Relaxed structures: amorphous Co60Al20B11Cr9

A learned potential made each cell by melting and quenching, and DFT then relaxed it at 0 K.

A cell of the glass, with its volume free (Al20B11Co59Cr9), relaxed in r2SCAN:
99
Lattice="10.3039 0 0 0 10.3039 0 0 0 10.3039" pbc="T T T"
B 3.146 3.64 0.201
Co 4.631 9.658 0.376
Co 3.293 1.751 0.612
Co 5.217 3.627 0.615
Co 7.294 0.232 0.711
Co 5.753 6.14 0.879
Co 6.423 8.323 0.851
Co 1.031 1.269 1.015
Al 3.39 5.682 0.976
B 1.012 5.733 1.073
Co 8.169 6.684 1.118
Al 7.782 2.557 1.161
Co 2.361 7.91 1.192
Al 0.377 9.276 1.267
Co 1.522 3.793 1.426
Co 9.462 4.655 1.548
Al 5.349 1.29 1.642
B 10.122 2.772 1.691
Co 8.314 9.001 2.149
Cr 7.061 4.777 2.155
Co 0.017 7.048 2.154
Al 2.965 10.167 2.151
Co 9.382 0.934 2.278
Al 4.283 7.665 2.443
Al 3.61 3.356 2.458
Co 5.785 9.518 2.884
Co 6.048 3.057 3.039
Co 4.891 5.312 3.004
Co 2.268 5.922 3.147
Al 1.257 1.983 3.212
Al 6.716 7.121 3.152
Co 1.85 8.288 3.393
Cr 7.221 1.031 3.459
Co 8.671 5.704 3.524
Co 0.458 4.523 3.592
Al 8.683 3.103 3.7
B 8.841 7.695 3.663
Co 10.088 9.292 3.741
Cr 4.265 1.322 4.025
Co 3.701 9.154 4.318
B 4.71 3.669 4.434
Co 7.711 9.254 4.542
B 3.646 5.164 4.581
Cr 0.363 6.912 4.669
B 5.824 8.427 4.713
Co 2.751 3.203 4.757
Cr 6.717 4.732 4.753
Co 9.45 0.795 5.038
Co 2.07 0.879 5.137
Co 5.247 6.614 5.121
Co 6.129 2.392 5.338
Co 7.836 7.002 5.403
Cr 5.552 0.014 5.453
Cr 2.895 7.034 5.541
B 7.539 0.786 5.637
Al 0.412 2.784 5.591
Co 1.649 5.005 5.668
Al 9.18 5.015 5.772
Co 1.387 9.066 5.79
B 4.571 8.469 6.071
Co 9.373 8.685 6.14
B 3.406 9.917 6.186
Co 8.221 2.621 6.402
Co 4.329 4.565 6.406
B 0.296 0.227 6.63
Co 4.147 1.718 6.639
Co 6.667 8.492 6.861
Co 2.273 3.066 7.089
Co 6.648 5.689 7.053
Cr 0.731 6.9 7.068
Co 6.491 0.919 7.392
Co 8.562 0.022 7.52
Co 2.128 0.618 7.506
Co 4.777 7.092 7.543
Al 6.033 3.284 7.64
Co 8.737 6.755 7.683
Co 2.691 8.34 7.669
Co 10.078 1.857 7.772
Cr 0.386 4.482 7.786
Co 2.789 5.759 7.823
Co 4.566 9.692 7.871
Co 8.339 4.303 8.049
Co 0.377 9.264 8.285
Co 3.809 3.289 8.729
Co 7.704 2.145 9.038
Co 6.598 9.491 9.05
Al 5.017 5.262 9.056
Co 6.803 7.022 9.134
Al 5.084 1.341 9.305
Al 1.607 2.397 9.306
Al 1.367 7.301 9.519
Co 1.746 4.883 9.667
Co 9.688 5.881 9.744
Al 8.797 8.391 9.675
Co 4.119 7.618 9.76
Al 2.411 9.907 9.753
Al 9.476 0.712 9.875
Co 9.771 3.332 9.925
Co 7.463 4.688 10.099

A cell of the glass, with its volume free (Al20B11Co61Cr9), relaxed in r2SCAN:
101
Lattice="10.3739 0 0 0 10.3739 0 0 0 10.3739" pbc="T T T"
Al 2.746 9.422 0.103
Co 5.185 2.939 0.166
Co 1.329 1.41 0.337
Al 7.573 2.576 0.628
Al 6.808 8.73 0.614
Co 8.17 6.673 0.693
Al 0.027 5.718 0.82
Co 9.791 8.556 0.911
Cr 6.422 4.783 1.007
Co 3.713 1.033 1.149
Cr 3.582 5.405 1.175
Co 1.827 7.395 1.223
Co 4.482 7.835 1.336
Co 1.619 3.879 1.391
Co 8.406 0.245 1.516
Co 9.838 2.963 1.453
Co 1.097 9.968 1.756
Al 6.075 1.353 2.193
Co 8.602 4.872 2.319
Cr 4.238 3.144 2.475
Co 3.225 9.317 2.517
Co 1.985 1.923 2.559
Co 6.128 6.669 2.601
B 3.144 6.975 2.713
Co 7.833 8.218 2.734
Co 9.831 7.025 2.79
Co 5.792 9.361 2.815
Co 8.051 2.538 3.048
Co 1.495 5.722 3.109
Al 10.152 1.282 3.266
B 2.378 3.957 3.256
Co 9.881 9.364 3.316
Co 1.526 8.132 3.506
Cr 4.116 0.786 3.621
Al 6.444 4.259 3.624
Co 4.005 5.344 3.64
Co 0.354 3.57 3.747
Al 7.736 0.187 3.959
B 9.943 5.423 4.014
Co 4.325 7.814 4.125
Co 1.742 0.085 4.325
B 8.671 4.175 4.277
Co 5.753 2.099 4.536
Co 7.894 6.041 4.513
B 2.62 6.655 4.544
B 5.624 6.15 4.621
B 3.561 9.517 4.699
Cr 2.86 2.398 4.752
Al 8.853 8.184 4.995
B 0.537 8.995 5.129
Co 8.868 2.403 5.152
Co 5.712 9.882 5.171
Co 0.483 6.772 5.279
Cr 2.071 4.679 5.386
Co 9.672 0.182 5.484
Co 6.437 7.723 5.527
Al 4.758 3.992 5.651
Co 2.367 8.336 5.782
Co 4.028 6.28 5.939
Co 0.621 2.356 5.99
Co 9.682 4.716 5.975
Co 3.813 0.462 6.237
Al 7.181 1.32 6.348
Co 7.248 3.826 6.373
Co 7.8 9.317 6.746
Al 1.474 0.136 6.751
Co 8.322 6.78 6.861
Al 4.521 8.378 6.942
Co 2.879 2.584 7.102
Co 0.065 8.399 7.097
Al 6.018 5.957 7.175
Co 1.929 6.529 7.383
Co 1.274 4.184 7.644
Co 5.75 0.013 7.651
Al 9.41 0.43 7.763
Al 5.139 2.451 7.839
Al 9.308 3.122 7.753
B 8.096 4.937 7.808
Cr 3.693 4.787 7.909
Co 2.497 8.861 8.138
Co 6.642 8.071 8.29
Co 1.053 1.867 8.379
Cr 9.989 5.889 8.391
Co 7.324 2.068 8.696
Co 3.294 0.752 8.753
Co 6.372 4.365 8.832
Cr 8.944 8.154 9.016
B 7.662 6.127 9.06
Co 7.698 10.219 9.33
Al 3.513 7.048 9.445
Co 4.872 8.968 9.435
Co 0.6 9.939 9.358
Co 0.986 7.641 9.46
Co 1.869 5.39 9.644
Al 2.941 3.05 9.842
Co 0.428 3.62 9.777
Al 5.566 0.751 9.94
Co 9.414 1.578 9.876
Co 8.611 4.405 9.899
B 4.801 4.824 9.863
Co 5.82 6.604 10.007

A cell of the glass, with its volume free (Al20B11Co59Cr9), relaxed in r2SCAN:
99
Lattice="10.3051 0 0 0 10.3051 0 0 0 10.3051" pbc="T T T"
Co 6.297 5.037 0.057
Co 2.035 9.195 0.068
Co 3.805 5.279 0.318
Co 4.016 8.172 0.427
Co 10.182 0.106 0.465
Al 0.459 2.418 0.45
B 9.44 6.203 0.491
Co 6.378 0.929 0.551
Co 4.97 3.018 0.624
Co 9.151 4.266 0.604
Co 1.459 4.672 0.589
Co 3.941 0.788 0.849
Co 8.52 1.788 0.928
Co 8.294 7.877 1.093
Co 5.953 6.993 1.299
Al 1.982 6.947 1.432
Co 7.034 3.473 1.519
Co 1.835 0.967 1.795
Al 2.942 3.125 2.085
Al 7.806 5.629 2.167
Co 0.192 8.964 2.178
Cr 5.382 9.461 2.172
Co 10.21 6.293 2.271
Al 5.017 4.867 2.423
Al 2.808 9.252 2.455
Al 7.909 10.121 2.455
Al 5.657 1.946 2.712
Al 0.314 4.036 2.671
Co 3.954 7.18 2.725
Co 9.999 1.05 2.85
Co 2.54 5.273 3.241
Al 8.282 2.683 3.318
Co 8.231 7.723 3.367
B 1.456 1.925 3.621
Co 1.421 7.764 3.785
Al 5.914 7.568 3.892
B 9.905 7 4.04
Al 3.654 1.007 4.063
Co 6.611 4.208 4.091
Co 5.958 0.003 4.345
Co 4.074 3.371 4.321
Co 1.487 10.288 4.261
B 1.781 3.703 4.373
Co 8.828 5.114 4.352
Cr 9.639 9.385 4.484
Co 10.21 2.843 4.623
Co 4.661 5.722 4.677
Co 3.957 8.999 4.726
Co 0.758 5.504 4.902
Co 8.257 0.927 4.964
Co 6.017 2.123 5.111
Cr 2.856 6.992 5.293
Co 7.293 8.878 5.362
Co 2.108 2.154 5.533
Cr 7.066 6.182 5.712
Co 9.155 7.476 5.763
Co 2.805 4.6 5.888
Al 8.206 3.213 6.048
Al 0.065 1.068 6.246
Al 5.422 4.233 6.285
Co 0.915 8.672 6.255
B 6.96 0.412 6.421
Co 5.189 7.622 6.446
Al 2.588 0.099 6.534
Co 5.051 10.041 6.638
Cr 0.717 3.784 6.805
Al 9.208 5.525 7.027
Co 8.729 9.807 7.034
Co 1.352 6.432 7.119
Al 3.623 2.475 7.311
Co 6.145 2.215 7.37
Al 3.832 6.028 7.474
B 6.156 6.114 7.658
Cr 7.031 8.277 7.749
Co 3.136 8.408 7.758
Co 7.182 4.487 7.886
Co 9.627 7.772 7.986
Co 1.273 1.908 8.243
B 5.009 8.962 8.419
Co 2.423 4.509 8.459
B 1.237 7.994 8.475
Co 0.633 9.903 8.452
Co 6.409 0.294 8.575
Al 8.874 1.248 8.693
Co 9.161 3.585 8.677
Co 4.919 4.094 8.744
Co 3.701 0.326 8.827
B 0.826 3.727 9.094
Co 0.225 5.667 9.067
Co 5.197 6.976 9.136
B 5.03 1.897 9.221
Cr 7.95 6.443 9.312
Co 2.448 6.754 9.413
Co 7.017 2.782 9.469
Co 8.614 9.292 9.476
B 1.843 0.785 9.922
Cr 2.896 2.679 9.878
Co 0.144 7.823 10.274
Cr 6.417 8.841 10.258

A cell of the glass, with its volume free (Al20B11Co61Cr9), relaxed in r2SCAN:
101
Lattice="10.384 0 0 0 10.384 0 0 0 10.384" pbc="T T T"
Co 4.762 0.342 0.145
Co 2.251 9.675 0.49
Co 10.341 2.399 0.656
Al 7.973 5.296 0.783
Cr 2.549 1.711 0.904
Al 3.649 4.233 0.893
Co 0.025 9.126 0.914
B 0.714 0.595 1.184
Co 8.006 2.782 1.207
Co 9.933 6.839 1.191
Co 5.804 5.935 1.383
Co 5.119 2.438 1.482
B 6.327 4.004 1.522
Al 8.025 8.619 1.532
Cr 6.763 0.56 1.639
B 1.426 3.522 1.628
Co 1.617 5.493 1.561
Co 3.75 6.878 1.567
Co 5.561 8.695 1.602
B 3.516 8.905 1.75
Al 9.712 4.35 2.248
Co 1.722 7.85 2.259
Co 9.358 0.504 2.353
Co 4.022 0.412 2.496
B 6.831 2.499 2.776
Co 1.749 10.027 2.85
Co 3.009 3.029 2.939
Co 8.303 6.561 2.913
Al 0.867 1.887 3.084
Co 5.018 4.432 3.118
Co 7.389 4.435 3.233
B 5.726 9.999 3.234
Co 9.794 8.559 3.259
Al 5.727 6.808 3.538
Al 2.981 5.651 3.555
Co 4.066 8.617 3.643
Co 1.003 4.182 3.705
Co 9.025 2.502 3.799
Al 0.516 6.495 3.823
Cr 5.079 2.114 3.947
Co 7.184 8.753 3.853
Co 7.194 0.787 4.047
B 8.822 10.1 4.129
B 7.204 2.764 4.505
B 8.974 7.248 4.619
Co 0.359 0.036 4.674
Co 2.669 1.281 4.751
B 2.325 9.663 4.85
Al 9.196 4.788 4.949
B 1.957 3.183 5.005
Co 2.673 7.587 5.011
Co 4.869 10.361 5.024
Co 3.765 3.707 5.174
Al 6.142 4.409 5.51
Co 4.358 6.017 5.465
Co 7.23 6.723 5.461
Co 0.184 2.575 5.61
Co 8.917 8.856 5.684
Co 8.874 0.897 5.947
Co 5.27 8.062 5.857
Co 6.376 1.804 6.037
Cr 1.662 5.381 6.003
Cr 0.861 8.335 6.181
Al 6.835 9.852 6.383
Co 8.32 3.086 6.521
Co 9.491 6.605 6.521
Co 3.305 9.608 6.63
Al 4.034 1.796 6.674
Al 1.281 0.636 6.84
Co 2.017 3.05 7.032
Co 7.683 5.091 7.351
Al 3.987 4.466 7.48
Co 5.702 6.241 7.5
Al 3.138 7.265 7.461
Al 10.28 4.392 7.611
Co 7.59 7.87 7.638
Co 6.138 3.153 7.806
Al 9.529 9.723 7.846
Cr 7.725 1.194 8.118
Co 9.994 2.018 8.105
Co 5.2 8.624 8.13
Co 5.416 0.614 8.151
Co 0.617 6.858 8.254
Co 1.52 8.998 8.534
Al 3.094 0.452 8.839
Co 2.064 5.235 8.774
Cr 8.844 6.141 9.01
Co 8.425 3.402 9.2
Co 4.106 2.699 9.278
Al 1.622 2.941 9.352
Co 0.677 0.536 9.481
Cr 4.097 6.071 9.581
Cr 5.992 4.601 9.693
Co 8.877 8.416 9.68
Co 6.857 9.685 9.705
Co 6.418 2.005 9.922
Al 6.456 7.271 9.872
Co 4.055 8.463 10.083
Co 0.034 4.698 10.29
Co 1.695 7.266 10.287
Co 8.806 0.595 10.361
